Relaxed structures: Ia-3 Sc2O3(110) on Ia-3 Lu2O3(110)

1 cell of Sc2O3(110) on 1 of Lu2O3(110), with [1-1-1] along [1-1-1]; the film is strained by +4.0% and +4.0% in the plane and −2.7% along its normal. The learned potential PET-MAD placed the film on the substrate, for up to three pairs of terminations. DFT then relaxed up to 6 Å on each side of the interface, with the rest of the substrate held and the rest of the film rigid, and the same atoms of each slab alone.

The strained slab of Ia-3 Sc2O3(110) alone (72 O and 48 Sc atoms), relaxed in r2SCAN+rVV10:
120
Lattice="8.8676 0 0 -2.9559 8.3605 0 0 0 32" pbc="T T F"
O -0.594 8.284 6.522
O 2.145 6.337 6.603
O -0.205 2.578 6.793
O 6.259 5.987 6.816
Sc 4.165 6.584 6.799
Sc 1.4 8.332 6.944
Sc -1.443 4.19 6.956
O 6.667 0.106 7.083
Sc 1.74 1.815 7.101
O 3.875 1.986 7.134
Sc -1.332 7.138 8.066
O 6.362 3.17 8.25
Sc 7.651 1.403 8.335
O -0.445 5.13 8.367
O 3.891 5.41 8.36
Sc 1.713 5.506 8.444
O 0.861 0.754 8.595
O 2.029 3.394 8.573
Sc 4.177 3.25 8.667
O 0.824 7.525 8.675
O 6.82 0.003 9.833
O 6.567 6.472 9.891
Sc 7.122 4.344 9.961
O 3.66 1.753 10.099
Sc 1.472 2.122 10.166
O -0.694 2.443 10.202
Sc 4.449 6.294 10.191
O 2.322 6.096 10.416
Sc 1.743 8.228 10.397
O 5.075 4.179 10.455
Sc 7.628 0.904 11.597
O 2.111 3.45 11.659
O -0.829 5.001 11.656
O 0.976 0.825 11.763
Sc 4.223 2.838 11.828
Sc -1.662 7.057 11.83
O 0.453 7.464 11.894
O 5.504 1.048 11.997
O 4.992 7.158 12.001
Sc 1.264 5.405 12.058
O 5.247 4.074 13.217
O 7.935 2.121 13.276
Sc 1.277 2.295 13.287
O 2.534 6.438 13.447
Sc 4.451 0.022 13.523
Sc -1.462 4.204 13.521
O 3.408 1.968 13.598
O 0.694 4.331 13.827
Sc 4.665 6.108 13.756
O -1.992 6.284 13.767
O 0.95 1.248 15.043
Sc 4.68 3.002 14.984
O 0.438 7.354 15.046
O 5.491 0.938 15.15
Sc 7.605 1.349 15.216
Sc 1.716 5.567 15.215
O 4.969 7.579 15.28
O 6.772 3.402 15.387
O 3.832 4.956 15.384
Sc -1.69 7.501 15.446
O 0.896 4.188 16.604
Sc 4.203 0.165 16.674
O 3.633 2.306 16.663
O 6.63 5.958 16.834
Sc 1.495 2.11 16.909
Sc 4.447 6.292 16.91
O 2.268 6.626 16.985
Sc -1.215 4.058 17.144
O 2.09 0.036 17.213
O -0.646 1.918 17.154
O 5.083 0.821 18.43
Sc 1.716 5.084 18.371
O 5.067 7.63 18.433
O 3.932 5.005 18.537
Sc 4.25 2.877 18.604
Sc -1.689 7.019 18.602
O 6.365 3.284 18.668
Sc 7.176 1.224 18.832
O 2.036 2.978 18.774
O -0.408 5.228 18.771
O 2.023 6.302 20.05
O -0.664 8.254 19.991
Sc 4.232 6.476 20.061
O -0.421 2.258 20.221
Sc 4.45 0.024 20.295
Sc -1.46 4.203 20.297
O 6.364 6.148 20.372
Sc 1.709 1.928 20.53
O 3.92 2.104 20.541
O 6.606 0.15 20.601
Sc -1.225 7.194 21.728
O 6.325 3.178 21.8
O 3.916 5.372 21.789
O -0.402 5.093 21.917
Sc 1.685 5.51 21.926
Sc 7.654 1.372 21.954
O 2 3.405 22.023
O 0.862 0.774 22.121
Sc 4.186 3.331 22.146
O 0.859 7.588 22.156
O 6.537 6.416 23.32
O 3.88 8.285 23.345
Sc 7.152 4.281 23.438
O 3.598 1.747 23.576
O -0.718 2.422 23.73
Sc 4.438 6.243 23.72
Sc 1.397 2.11 23.787
O 2.296 6.06 23.866
O 5.028 4.151 24.048
Sc 1.678 8.213 23.997
Sc 7.594 0.716 25.015
O 0.872 0.678 25.072
O -0.845 5.003 25.128
Sc -1.719 7.068 25.128
Sc 4.175 2.748 25.153
O 2.182 3.508 25.236
Sc 1.072 5.323 25.27
O 0.427 7.308 25.293
O 5.582 1.271 25.391
O 5.057 7.083 25.469

The interface (40 Lu, 132 O and 48 Sc atoms), relaxed in r2SCAN+rVV10:
220
Lattice="8.8676 0 0 -2.9559 8.3605 0 0 0 50.4" pbc="T T F"
O 4.967 0.748 6.653
Lu 1.667 4.94 6.726
O 3.803 4.956 6.731
O 5.231 7.742 6.655
O -0.438 5.33 6.821
Lu 4.214 2.812 6.919
Lu -1.708 7.018 6.939
O 1.951 2.932 6.995
O 6.278 3.157 7.046
Lu 7.052 1.133 7.099
Lu 4.241 6.384 8.232
O -0.742 8.266 8.263
O 1.949 6.173 8.393
O -0.464 2.188 8.548
Lu -1.437 4.136 8.484
Lu 1.444 8.334 8.567
O 6.373 6.112 8.662
O 6.568 0.085 8.924
Lu 1.635 1.945 8.865
O 3.904 2.103 8.909
O 3.954 5.439 10.246
Lu -1.287 7.152 10.226
O 6.369 3.146 10.274
Lu 7.564 1.327 10.437
O -0.446 5.077 10.367
O 1.973 3.367 10.527
Lu 1.678 5.506 10.459
O 0.82 0.745 10.624
O 0.807 7.6 10.61
Lu 4.249 3.291 10.675
O 3.788 8.356 11.948
Lu 7.194 4.319 12.028
O -2.252 6.504 12.033
O 3.659 1.77 12.183
Lu 1.478 2.09 12.268
Lu 4.434 6.27 12.268
O -0.704 2.41 12.353
O 2.252 6.037 12.503
Lu 1.674 8.222 12.508
O 5.079 4.185 12.588
Lu 7.586 0.906 13.838
O 2.123 3.41 13.914
O -0.832 4.946 13.922
O 0.971 0.819 13.999
Lu 4.238 2.858 14.078
Lu -1.674 7.038 14.078
O 5.463 1.048 14.242
O 4.941 7.134 14.234
O 0.449 7.459 14.157
Lu 1.282 5.364 14.318
Lu 1.282 2.229 15.648
O 5.208 4.094 15.568
O 7.896 2.046 15.653
O 2.507 6.411 15.803
Lu 4.434 0 15.888
Lu -1.478 4.18 15.888
O 3.405 1.95 15.973
Lu 4.63 6.132 16.128
O -1.985 6.315 16.123
O 0.703 4.267 16.208
O 0.971 1.226 17.542
Lu 4.63 2.997 17.458
O 0.449 7.312 17.534
O 5.463 0.901 17.619
Lu 7.586 1.322 17.698
Lu 1.674 5.503 17.698
O 4.941 7.541 17.777
O 6.744 3.414 17.854
O 3.788 4.951 17.862
Lu -1.674 7.454 17.938
O 0.839 4.175 19.19
Lu 4.233 0.138 19.266
O 3.66 2.32 19.273
O 6.613 5.949 19.422
Lu 1.478 2.089 19.5
Lu 4.433 6.269 19.505
O 2.251 6.589 19.596
O 8.167 1.859 19.741
Lu -1.278 4.039 19.741
O 2.119 0.004 19.829
Lu 1.675 5.081 21.079
O 5.077 7.588 21.15
O 5.063 0.762 21.169
O 3.923 5.001 21.24
Lu 4.232 2.855 21.319
Lu -1.676 7.03 21.314
O 6.357 3.273 21.381
O 1.981 2.944 21.466
O -0.451 5.22 21.47
Lu 7.179 1.182 21.551
O -0.695 8.235 22.818
O 1.978 6.209 22.916
Lu 4.235 6.417 22.882
O -0.465 2.216 23.055
Lu 7.385 4.175 23.105
Lu 1.475 8.352 23.141
O 6.375 6.144 23.221
Lu 1.67 1.923 23.346
O 6.62 0.11 23.43
O 3.912 2.136 23.367
Sc -1.278 7.144 24.633
O 6.308 3.104 24.704
O 3.879 5.341 24.709
Sc 7.589 1.325 24.847
O -0.436 5.074 24.819
Sc 1.655 5.469 24.875
O 0.823 0.712 25.032
O 1.965 3.376 24.961
Sc 4.2 3.275 25.095
O 0.79 7.521 25.055
O 3.811 8.309 26.22
Sc 7.128 4.284 26.314
O 6.541 6.426 26.292
O 3.637 1.719 26.464
Sc 1.452 2.055 26.547
Sc 4.414 6.227 26.549
O -0.724 2.385 26.62
O 2.287 6.05 26.802
Sc 1.696 8.177 26.784
O 5.018 4.161 26.864
Sc 7.59 0.842 27.993
O 2.069 3.39 28.062
O -0.858 4.949 28.058
O 0.948 0.762 28.167
Sc 4.185 2.776 28.226
Sc -1.696 7.003 28.225
O 0.407 7.413 28.296
O 5.47 0.984 28.397
O 4.956 7.111 28.401
Sc 1.226 5.343 28.457
O 5.21 4.014 29.604
O 7.897 2.061 29.662
Sc 1.239 2.235 29.674
O 2.497 6.378 29.833
Sc 7.369 4.144 29.908
Sc 1.458 8.322 29.909
O 3.371 1.907 29.984
Sc 4.628 6.047 30.143
O 0.657 4.27 30.213
O -2.029 6.224 30.154
O 0.913 1.188 31.429
Sc 4.642 2.941 31.37
O 0.401 7.293 31.433
O 5.454 0.877 31.536
Sc 7.567 1.288 31.602
Sc 1.679 5.507 31.602
O 4.931 7.519 31.666
O 6.734 3.342 31.774
O 3.795 4.896 31.77
Sc -1.727 7.44 31.832
O 3.596 2.245 33.049
O 0.859 4.128 32.99
Sc 4.166 0.105 33.06
O 6.592 5.898 33.22
Sc 1.457 2.05 33.295
Sc 4.41 6.231 33.296
O 2.231 6.566 33.372
O 8.184 1.857 33.541
Sc -1.252 3.998 33.53
O -0.903 8.336 33.6
O 5.046 0.76 34.816
Sc 1.678 5.024 34.758
O 5.03 7.569 34.819
O 3.895 4.945 34.923
Sc 4.212 2.817 34.99
Sc -1.726 6.958 34.989
O 6.327 3.224 35.054
Sc 7.139 1.164 35.219
O 1.999 2.917 35.161
O -0.445 5.168 35.158
O 1.986 6.241 36.436
Sc 4.195 6.415 36.448
O -0.702 8.194 36.378
O -0.459 2.198 36.607
Sc 7.37 4.142 36.683
Sc 1.457 8.324 36.682
O 6.326 6.087 36.758
Sc 1.672 1.867 36.917
O 3.883 2.044 36.928
O 6.568 0.09 36.987
Sc -1.269 7.122 38.144
O 6.313 3.113 38.207
O 3.869 5.368 38.203
O -0.458 5.058 38.31
Sc 7.591 1.326 38.376
O 1.976 3.338 38.44
Sc 1.656 5.469 38.376
O 0.839 0.716 38.544
O 0.822 7.522 38.548
Sc 4.185 3.26 38.606
O 3.785 8.349 39.747
Sc 7.112 4.296 39.804
O 6.539 6.428 39.787
O 3.648 1.72 39.999
Sc 1.478 2.04 40.034
Sc 4.411 6.232 40.011
O -0.713 2.409 40.106
Sc 1.747 8.19 40.231
O 2.296 6.057 40.313
O 4.996 4.163 40.372
Sc 7.642 0.924 41.537
O -0.825 4.997 41.52
O 0.924 0.772 41.628
O 2.094 3.411 41.606
Sc -1.716 7.02 41.755
O 4.966 7.122 41.843
O 0.442 7.396 41.838
Sc 4.165 2.773 41.872
O 5.458 1 41.951
Sc 1.335 5.389 42.14
O 7.944 2.168 43.083
Sc 1.213 2.352 43.104
O 5.154 4.056 43.131
Sc -1.407 4.191 43.245
Sc 1.438 8.343 43.244
O 3.164 1.597 43.418
Sc 4.696 5.943 43.4
O 2.608 6.539 43.392
O -2.148 6.193 43.589
O 0.593 4.234 43.672

The strained slab of Ia-3 Sc2O3(110) alone (72 O and 48 Sc atoms), relaxed in r2SCAN+rVV10:
120
Lattice="8.8676 0 0 -2.9559 8.3605 0 0 0 32" pbc="T T F"
O 3.795 5.434 6.53
O 6.225 2.878 6.615
O -0.44 5.204 6.707
Sc -1.084 7.183 6.732
O 0.759 0.637 6.776
Sc 7.635 1.403 6.854
O 2.075 3.479 6.939
Sc 1.712 5.45 6.865
O 0.834 7.505 6.876
Sc 4.214 3.432 6.993
Sc 7.174 4.298 8.008
O 3.828 8.359 7.954
O 6.557 6.443 8.135
Sc 1.545 2.04 8.218
O 3.662 1.73 8.271
Sc 4.414 6.269 8.286
O -0.658 2.403 8.43
Sc 1.708 8.232 8.563
O 4.973 4.23 8.659
O 2.321 6.092 8.683
O -0.869 4.922 9.847
Sc 7.625 0.824 9.851
O 2.081 3.377 9.879
O 0.946 0.747 9.976
Sc 4.16 2.784 10.046
Sc -1.695 7.004 10.068
O 0.393 7.423 10.082
O 5.488 0.975 10.202
O 4.938 7.135 10.21
Sc 1.217 5.32 10.271
O 5.207 4.003 11.401
O 7.894 2.05 11.46
Sc 1.236 2.224 11.471
O 2.494 6.367 11.631
Sc 7.365 4.133 11.705
Sc 1.455 8.312 11.707
O 3.367 1.897 11.782
Sc 4.624 6.037 11.94
O 0.653 4.26 12.011
O -2.033 6.213 11.951
O 0.91 1.177 13.227
Sc 4.639 2.931 13.168
O 0.398 7.283 13.231
O 5.451 0.867 13.334
Sc 7.564 1.278 13.4
Sc 1.675 5.496 13.399
O 4.928 7.508 13.464
O 6.731 3.331 13.572
O 3.791 4.885 13.568
Sc -1.73 7.43 13.63
O 3.592 2.235 14.847
O 0.855 4.117 14.788
Sc 4.163 0.094 14.858
O 6.589 5.887 15.018
Sc 1.454 2.039 15.093
Sc 4.406 6.221 15.094
O 2.227 6.555 15.169
O 8.181 1.847 15.338
Sc -1.256 3.987 15.328
O -0.906 8.325 15.398
O 5.042 0.75 16.614
Sc 1.675 5.013 16.556
O 5.026 7.559 16.617
O 3.891 4.935 16.721
Sc 4.209 2.806 16.788
Sc -1.73 6.948 16.786
O 6.324 3.213 16.852
Sc 7.135 1.154 17.016
O 1.995 2.907 16.959
O -0.449 5.157 16.955
O 1.982 6.231 18.234
Sc 4.192 6.405 18.245
O -0.705 8.184 18.175
O -0.462 2.187 18.405
Sc 7.367 4.132 18.481
Sc 1.453 8.313 18.479
O 6.323 6.077 18.556
Sc 1.668 1.857 18.714
O 3.879 2.033 18.725
O 6.565 0.08 18.785
Sc -1.273 7.111 19.942
O 6.309 3.103 20.005
O 3.866 5.357 20.001
O -0.461 5.047 20.108
Sc 7.587 1.316 20.173
O 1.972 3.328 20.238
Sc 1.652 5.458 20.174
O 0.835 0.705 20.342
O 0.819 7.512 20.346
Sc 4.181 3.249 20.404
O 3.781 8.338 21.545
Sc 7.108 4.286 21.602
O 6.535 6.418 21.585
O 3.645 1.709 21.797
Sc 1.475 2.03 21.831
Sc 4.408 6.222 21.809
O -0.716 2.398 21.904
Sc 1.744 8.179 22.029
O 2.292 6.046 22.111
O 4.993 4.153 22.169
Sc 7.639 0.913 23.335
O -0.828 4.987 23.318
O 0.921 0.762 23.426
O 2.09 3.401 23.404
Sc -1.72 7.01 23.553
O 4.962 7.112 23.64
O 0.439 7.386 23.636
O 5.455 0.989 23.749
Sc 4.162 2.763 23.67
Sc 1.331 5.378 23.937
O 7.94 2.158 24.881
Sc 1.21 2.341 24.902
O 5.151 4.045 24.929
Sc -1.41 4.18 25.043
Sc 1.435 8.333 25.042
O 3.161 1.587 25.216
Sc 4.693 5.933 25.198
O 2.605 6.529 25.19
O -2.151 6.182 25.387
O 0.59 4.224 25.47

The interface (40 Lu, 132 O and 48 Sc atoms), relaxed in r2SCAN+rVV10:
220
Lattice="8.8676 0 0 -2.9559 8.3605 0 0 0 50.4" pbc="T T F"
O 4.967 0.748 6.718
O 5.231 7.742 6.72
Lu 1.667 4.94 6.792
O 3.803 4.956 6.797
O -0.438 5.33 6.887
Lu 4.214 2.812 6.984
Lu -1.708 7.018 7.004
O 1.951 2.932 7.061
O 6.278 3.157 7.111
Lu 7.052 1.133 7.164
Lu 4.241 6.384 8.297
O -0.742 8.266 8.328
Lu -1.437 4.136 8.549
O 1.949 6.173 8.459
O -0.464 2.188 8.614
Lu 1.444 8.334 8.632
O 6.373 6.112 8.727
Lu 1.635 1.945 8.93
O 6.568 0.085 8.989
O 3.904 2.103 8.974
O 6.369 3.146 10.339
O 3.954 5.439 10.312
Lu -1.287 7.152 10.291
O -0.446 5.077 10.433
Lu 7.564 1.327 10.502
Lu 1.678 5.506 10.524
O 1.973 3.367 10.592
O 0.82 0.745 10.689
Lu 4.249 3.291 10.74
O 0.807 7.6 10.675
O 3.788 8.356 12.013
Lu 7.194 4.319 12.093
O -2.252 6.504 12.098
O 3.659 1.77 12.248
Lu 1.478 2.09 12.333
Lu 4.434 6.27 12.333
O -0.704 2.41 12.418
O 2.252 6.037 12.568
Lu 1.674 8.222 12.573
O 5.079 4.185 12.653
Lu 7.586 0.906 13.903
O 2.123 3.41 13.979
O -0.832 4.946 13.987
O 0.971 0.819 14.064
Lu 4.238 2.858 14.143
Lu -1.674 7.038 14.143
O 0.449 7.459 14.222
O 5.463 1.048 14.307
O 4.941 7.134 14.299
Lu 1.282 5.364 14.383
O 5.208 4.094 15.633
O 7.896 2.046 15.719
Lu 1.282 2.229 15.713
O 2.507 6.411 15.868
Lu 4.434 0 15.953
O 3.405 1.95 16.038
Lu -1.478 4.18 15.953
Lu 4.63 6.132 16.194
O -1.985 6.315 16.188
O 0.703 4.267 16.273
Lu 4.63 2.997 17.523
O 0.971 1.226 17.608
O 0.449 7.312 17.6
O 5.463 0.901 17.684
Lu 7.586 1.322 17.763
Lu 1.674 5.503 17.763
O 4.941 7.541 17.843
O 6.744 3.414 17.919
O 3.788 4.951 17.927
Lu -1.674 7.454 18.004
O 0.84 4.182 19.25
Lu 4.231 0.134 19.339
O 3.638 2.303 19.305
O 6.623 5.959 19.496
Lu 1.463 2.095 19.567
Lu 4.442 6.281 19.574
O 2.251 6.594 19.656
O 8.162 1.852 19.786
Lu -1.281 4.044 19.797
O 2.119 0.011 19.945
Lu 1.66 5.093 21.137
O 5.105 7.562 21.218
O 5.066 0.75 21.251
Lu 4.226 2.877 21.312
O 3.887 5.011 21.285
O 6.345 3.285 21.407
Lu -1.658 7.021 21.428
O 1.937 2.956 21.519
O -0.446 5.24 21.51
Lu 7.205 1.166 21.599
O -0.458 2.238 22.993
Lu 4.237 6.334 22.962
Lu -1.437 4.156 23.132
O 1.932 6.181 23.085
O -0.627 8.107 23.1
O 3.83 2.167 23.239
Lu 4.507 0.081 23.254
O 6.337 6.088 23.293
O 6.681 0 23.433
Lu 1.588 1.791 23.359
O 6.394 3.113 24.675
O 3.889 5.064 24.727
Sc 1.702 5.005 24.787
Sc -1.526 7.136 24.835
O -0.405 5.08 24.886
O 0.409 0.558 24.951
Sc 7.221 1.135 25.045
Sc 4.388 2.962 25.023
O 2.021 2.967 25.1
O 4.925 0.92 25.26
Sc 7.157 4.174 26.37
O -0.397 8.139 26.374
O 2.022 5.994 26.451
O 6.375 6.218 26.488
Sc 1.211 1.594 26.582
Sc 4.269 5.869 26.623
O 8.009 2.241 26.729
O 3.944 7.967 26.669
O 5.079 3.822 26.847
Sc 1.727 8.079 26.857
O 2.084 3.001 27.945
O -0.643 4.886 28.026
Sc -1.212 7.022 28.017
O 5.223 1.245 28.231
O 0.716 0.566 28.338
Sc 7.383 0.894 28.259
Sc 1.478 5.081 28.306
Sc 4.188 3.145 28.541
O 3.589 5.287 28.548
O 0.87 7.157 28.604
Sc 1.26 2.109 29.731
O -2.108 6.373 29.789
O 3.821 7.924 29.792
O 7.911 2.188 29.897
Sc 4.665 0.175 29.962
O 5.479 3.909 30.028
Sc -1.274 4.316 29.963
O 3.383 1.965 30.131
O 0.94 4.216 30.134
Sc 4.667 5.969 30.192
Sc 7.611 0.718 31.421
O 0.953 0.892 31.409
O 0.684 7.3 31.351
O 3.397 4.935 31.581
O 5.48 1.045 31.731
Sc 4.436 2.991 31.656
Sc -1.474 7.17 31.655
O -0.944 5.089 31.901
Sc 1.267 5.266 31.89
O 5.237 7.043 31.96
Sc 4.208 0.011 33.117
O 7.937 1.765 33.176
O 5.493 4.02 33.18
Sc 1.283 1.664 33.349
O 3.396 2.075 33.283
Sc 4.215 5.806 33.349
O 0.963 3.794 33.413
O 2.1 6.417 33.517
O -0.84 7.971 33.521
Sc -1.247 3.873 33.579
O 5.035 7.185 34.737
O 5.254 0.708 34.796
Sc 4.684 2.848 34.807
Sc 7.393 0.903 35.042
Sc 1.484 5.082 35.043
O -0.698 5.415 34.968
O 3.664 4.747 35.119
O 0.666 1.095 35.288
O 6.797 2.977 35.347
Sc -1.721 7.315 35.277
Sc 4.216 6.289 36.505
O 3.804 2.192 36.563
O 0.865 3.744 36.566
Sc 4.638 0.136 36.737
Sc -1.247 4.355 36.736
O 2 6.368 36.67
O -0.433 8.09 36.802
O 6.851 0.036 36.908
O 6.339 6.145 36.905
Sc 1.711 1.789 36.966
O 6.596 3.119 38.125
Sc 1.699 4.898 38.195
O 3.909 5.072 38.183
O 0.441 0.755 38.355
Sc 4.437 2.989 38.429
Sc -1.476 7.171 38.43
O -0.432 5.226 38.505
O 4.967 0.909 38.675
Sc 7.178 1.085 38.664
O 2.282 2.863 38.734
Sc 7.157 4.18 39.861
O 2.015 6.001 39.922
O -0.393 8.195 39.934
Sc 1.233 1.641 40.088
Sc 4.247 5.863 40.06
O 6.334 6.281 40.05
O 3.931 7.969 40.156
O 8.025 2.239 40.255
O 5.073 3.786 40.29
Sc 1.746 8.043 40.28
O 2.051 3.088 41.478
O -0.605 4.958 41.453
Sc -1.22 7.093 41.572
O 5.29 1.266 41.709
O 0.738 0.591 41.864
Sc 7.49 0.903 41.92
Sc 1.494 5.13 41.853
O 3.636 5.313 41.999
Sc 4.253 3.16 42.131
O 0.904 7.223 42.182
Sc 1.293 2.297 43.149
O 8.016 2.335 43.206
Sc 4.712 0.265 43.286
Sc -1.217 4.306 43.261
O -2.091 6.371 43.261
O 5.504 4.066 43.426
Sc 4.86 6.051 43.404
O 3.749 7.866 43.369
O 3.306 1.742 43.525
O 0.874 4.291 43.602
